Relaxed structures: I-4 ZnIn2Se4(100) on F-43m GaAs(100)

1 cell of ZnIn2Se4(100) on 4 of GaAs(100), with [010] along [001]; the film is strained by −1.0% and −2.1% in the plane and +1.9% along its normal. The learned potential PET-MAD placed the film on the substrate, for up to three pairs of terminations. DFT then relaxed up to 6 Å on each side of the interface, with the rest of the substrate held and the rest of the film rigid, and the same atoms of each slab alone.

The interface (32 As, 32 Ga, 16 In, 32 Se and 8 Zn atoms), relaxed in r2SCAN+rVV10:
120
Lattice="3.9949 3.9949 0 -7.9899 7.9899 0 0 0 60.48" pbc="T T F"
As 0.002 5.972 7.007
As -3.993 9.967 7.007
Ga -1.498 5.989 8.792
Ga 1.494 5.989 8.799
Ga -5.493 9.984 8.792
Ga -2.501 9.984 8.799
As -1.999 3.994 10.118
As 1.998 3.991 10.12
As -5.993 7.989 10.118
As -1.997 7.986 10.12
Ga 0 0.022 11.552
Ga -3.995 4.017 11.552
Ga -0.001 3.974 11.551
Ga -3.996 7.969 11.551
As 0 1.997 12.966
As -3.995 5.992 12.966
As 0 5.992 12.966
As -3.995 9.987 12.966
Ga -1.998 1.998 14.379
Ga 1.997 1.998 14.379
Ga -5.992 5.992 14.379
Ga -1.998 5.992 14.379
As -1.998 3.995 15.791
As 1.997 3.995 15.791
As -5.992 7.99 15.791
As -1.998 7.99 15.791
Ga 0 0 17.204
Ga -3.995 3.995 17.204
Ga 0 3.995 17.204
Ga -3.995 7.99 17.204
As 0 1.997 18.616
As -3.995 5.992 18.616
As 0 5.992 18.616
As -3.995 9.987 18.616
Ga -1.998 1.998 20.028
Ga 1.998 1.997 20.028
Ga -5.992 5.992 20.028
Ga -1.998 5.992 20.028
As -1.998 3.995 21.441
As 1.997 3.995 21.441
As -5.992 7.99 21.441
As -1.998 7.99 21.441
Ga 0 0 22.853
Ga -3.995 3.995 22.853
Ga 0 3.995 22.853
Ga -3.995 7.99 22.853
As 0 1.995 24.262
As -3.995 5.995 24.265
As 0 5.993 24.264
As -3.995 9.987 24.263
Ga -1.995 2.014 25.674
Ga -1.995 5.995 25.681
Ga -5.991 9.987 25.67
Ga -2.002 9.971 25.675
As -2.011 4 27.087
As 1.976 3.997 27.076
As -5.985 7.985 27.084
As -1.98 7.99 27.098
Ga -0.011 0.106 28.439
Ga -0.014 4.046 28.499
Ga -3.988 7.77 28.48
Ga -3.987 4.054 28.555
Se -3.975 9.976 29.833
As -0.167 2.035 29.901
Se -0.137 6.008 29.942
As -3.586 5.963 30.031
Zn 1.858 5.99 31.349
In -5.747 5.988 31.403
In 1.881 2.014 31.452
Se -2.054 4.102 32.651
Se -2.137 7.799 32.783
Se 2.156 4.12 32.923
Se -6.151 7.972 33.05
In -0.049 3.983 34.301
Zn -4.042 8.021 34.313
In -0.051 7.989 34.311
Se -4.039 10.127 35.565
Se -0.13 1.789 35.686
Se -3.833 6.092 35.827
Se -0.166 5.985 35.95
In 1.956 2 37.215
Zn 1.944 5.998 37.206
In -2.032 9.985 37.205
Se -2.038 4.104 38.471
Se -2.131 7.801 38.596
Se 2.159 4.095 38.734
Se -6.158 7.983 38.858
In -0.034 3.993 40.112
Zn -4.049 7.995 40.113
In -0.042 7.992 40.122
Se -4.035 10.096 41.378
Se -0.134 1.809 41.503
Se -3.833 6.092 41.641
Se -0.166 5.985 41.765
In 1.956 2 43.029
Zn 1.944 5.998 43.02
In -2.032 9.985 43.019
Se -2.038 4.104 44.285
Se -2.131 7.801 44.41
Se 2.159 4.095 44.548
Se -6.158 7.983 44.672
In -0.034 3.993 45.926
Zn -4.049 7.995 45.927
In -0.042 7.992 45.937
Se -4.035 10.096 47.192
Se -0.134 1.809 47.317
Se -3.833 6.092 47.455
Se -0.166 5.985 47.579
In 1.954 1.986 48.835
Zn 1.966 6.003 48.83
In -2.04 9.961 48.836
Se -2.247 4.06 50.147
Se -2.014 7.803 50.251
Se 2.171 4.074 50.375
Se -6.171 7.986 50.49
In -0.128 4.576 51.411
Zn -4.024 7.49 51.498
In -0.132 8.097 52.123
Se -4.098 6.231 53.434
Se 0.09 5.925 53.478

The strained slab of I-4 ZnIn2Se4(100) alone (16 In, 32 Se and 8 Zn atoms), relaxed in r2SCAN+rVV10:
56
Lattice="3.9949 3.9949 0 -7.9899 7.9899 0 0 0 38.4" pbc="T T F"
Se -0.287 2.07 7.333
Se -3.971 9.838 7.29
In 1.848 2.084 8.625
Zn -1.524 1.957 9.282
In -2.626 10.088 9.357
Se -2.036 4.117 10.279
Se -2.109 7.785 10.392
Se 2.155 3.944 10.528
Se -6.095 8.2 10.621
In -0.012 3.995 11.927
Zn -4.042 7.976 11.933
In -0.028 7.993 11.942
Se -4.026 10.104 13.192
Se -0.136 1.797 13.317
Se -3.831 6.092 13.456
Se -0.164 5.985 13.579
In 1.958 2 14.844
Zn 1.946 5.998 14.835
In -2.029 9.985 14.834
Se -2.035 4.104 16.099
Se -2.129 7.801 16.225
Se 2.162 4.095 16.363
Se -6.156 7.983 16.486
In -0.032 3.993 17.741
Zn -4.047 7.995 17.742
In -0.04 7.992 17.751
Se -4.033 10.096 19.006
Se -0.132 1.809 19.132
Se -3.831 6.092 19.27
Se -0.164 5.985 19.393
Zn 1.946 5.998 20.649
In -2.029 9.985 20.648
In 1.958 2 20.658
Se -2.035 4.104 21.913
Se -2.129 7.801 22.039
Se 2.162 4.095 22.177
Se -6.156 7.983 22.301
In -0.032 3.993 23.555
Zn -4.047 7.995 23.556
In -0.04 7.992 23.565
Se -4.033 10.096 24.821
Se -0.132 1.809 24.946
Se -3.831 6.092 25.084
Se -0.164 5.985 25.207
In 1.957 1.986 26.464
Zn 1.968 6.003 26.459
In -2.038 9.961 26.465
Se -2.245 4.06 27.776
Se -2.011 7.803 27.88
Se 2.173 4.074 28.004
Se -6.169 7.986 28.118
In -0.126 4.576 29.039
Zn -4.022 7.49 29.127
In -0.13 8.097 29.752
Se 0.092 5.925 31.107
Se -4.096 6.231 31.063

The interface (32 As, 32 Ga, 16 In, 32 Se and 8 Zn atoms), relaxed in r2SCAN+rVV10:
120
Lattice="3.9949 3.9949 0 -7.9899 7.9899 0 0 0 60.48" pbc="T T F"
Ga 0.001 -0.001 7.383
Ga -3.994 3.994 7.383
As -0.006 2.286 7.478
As -0.003 5.702 7.478
As -4.001 6.281 7.478
As -3.998 9.697 7.478
Ga 1.994 1.995 8.986
Ga -2.001 5.99 8.986
Ga 1.993 5.991 8.985
Ga -2.002 9.986 8.985
As -2 3.992 10.433
As 1.999 3.991 10.432
As -5.995 7.987 10.433
As -1.996 7.986 10.432
Ga 0 0 11.841
Ga -3.995 3.995 11.841
Ga 0 3.995 11.841
Ga -3.995 7.99 11.841
As 0 1.997 13.253
As -3.995 5.992 13.253
As 0 5.992 13.253
As -3.995 9.987 13.253
Ga -1.998 1.998 14.666
Ga 1.997 1.998 14.666
Ga -5.992 5.992 14.666
Ga -1.998 5.992 14.666
As -1.998 3.995 16.078
As 1.997 3.995 16.078
As -5.992 7.99 16.078
As -1.998 7.99 16.078
Ga 0 0 17.49
Ga -3.995 3.995 17.49
Ga 0 3.995 17.49
Ga -3.995 7.99 17.49
As 0 1.997 18.903
As -3.995 5.992 18.903
As 0 5.992 18.903
As -3.995 9.987 18.903
Ga -1.998 1.998 20.315
Ga 1.998 1.997 20.315
Ga -5.992 5.992 20.315
Ga -1.998 5.992 20.315
As -1.998 3.995 21.728
As 1.997 3.995 21.728
As -5.992 7.99 21.728
As -1.998 7.99 21.728
Ga -3.989 4.067 23.116
Ga -4.008 11.909 23.098
Ga 0.001 3.992 23.153
Ga -3.988 7.983 23.169
As -0.031 1.898 24.467
As 0.041 6.072 24.496
As -3.972 5.999 24.608
As -4.03 9.984 24.588
Ga -1.976 2.012 25.945
Ga -6.087 9.795 25.941
Ga -1.896 6.118 25.968
Ga -2.026 10.007 26.011
As 1.286 3.903 27.143
As -1.267 4.014 27.233
As -1.754 8.072 27.468
As -6.301 7.974 27.552
Ga -4.007 7.754 28.051
Ga 0.163 3.855 29.314
Se 0.4 6.289 29.695
Se -3.801 5.974 29.792
In -1.321 2.576 31.096
In -1.662 6.426 31.212
Zn -5.295 6.449 31.548
Se -5.688 8.645 32.374
Se 2.299 4.335 32.479
Se -1.517 8.465 32.831
Se -1.814 4.45 32.903
Zn 0.343 4.533 34.013
In 0.297 0.53 34.086
In -3.739 8.494 34.123
Se 0.349 6.618 35.342
Se -3.764 6.285 35.466
Se 0.548 2.622 35.599
Se -3.775 10.505 35.723
In -1.646 2.52 36.977
Zn -5.661 6.522 36.978
In -1.654 6.519 36.987
Se -5.647 8.623 38.243
Se 2.249 4.331 38.368
Se -1.45 8.614 38.506
Se -1.778 4.512 38.63
In 0.344 0.527 39.895
Zn 0.332 4.525 39.885
In -3.644 8.512 39.884
Se 0.345 6.626 41.15
Se -3.743 6.329 41.275
Se 0.548 2.622 41.413
Se -3.775 10.505 41.537
In -1.646 2.52 42.791
Zn -5.661 6.522 42.792
In -1.654 6.519 42.802
Se -5.647 8.623 44.057
Se 2.249 4.331 44.182
Se -1.45 8.614 44.32
Se -1.778 4.512 44.444
In 0.344 0.527 45.709
Zn 0.332 4.525 45.699
In -3.644 8.512 45.698
Se 0.345 6.626 46.964
Se -3.743 6.329 47.089
Se 0.548 2.622 47.227
Se -3.775 10.505 47.351
In -1.655 2.496 48.608
Zn -5.638 6.528 48.602
In -1.655 6.505 48.607
Se -5.856 8.58 49.919
Se 2.367 4.333 50.024
Se -1.439 8.594 50.147
Se -1.791 4.516 50.262
In -3.738 9.096 51.182
Zn 0.357 4.019 51.27
In 0.254 0.632 51.895
Se 0.283 2.761 53.206
Se -3.519 10.445 53.25
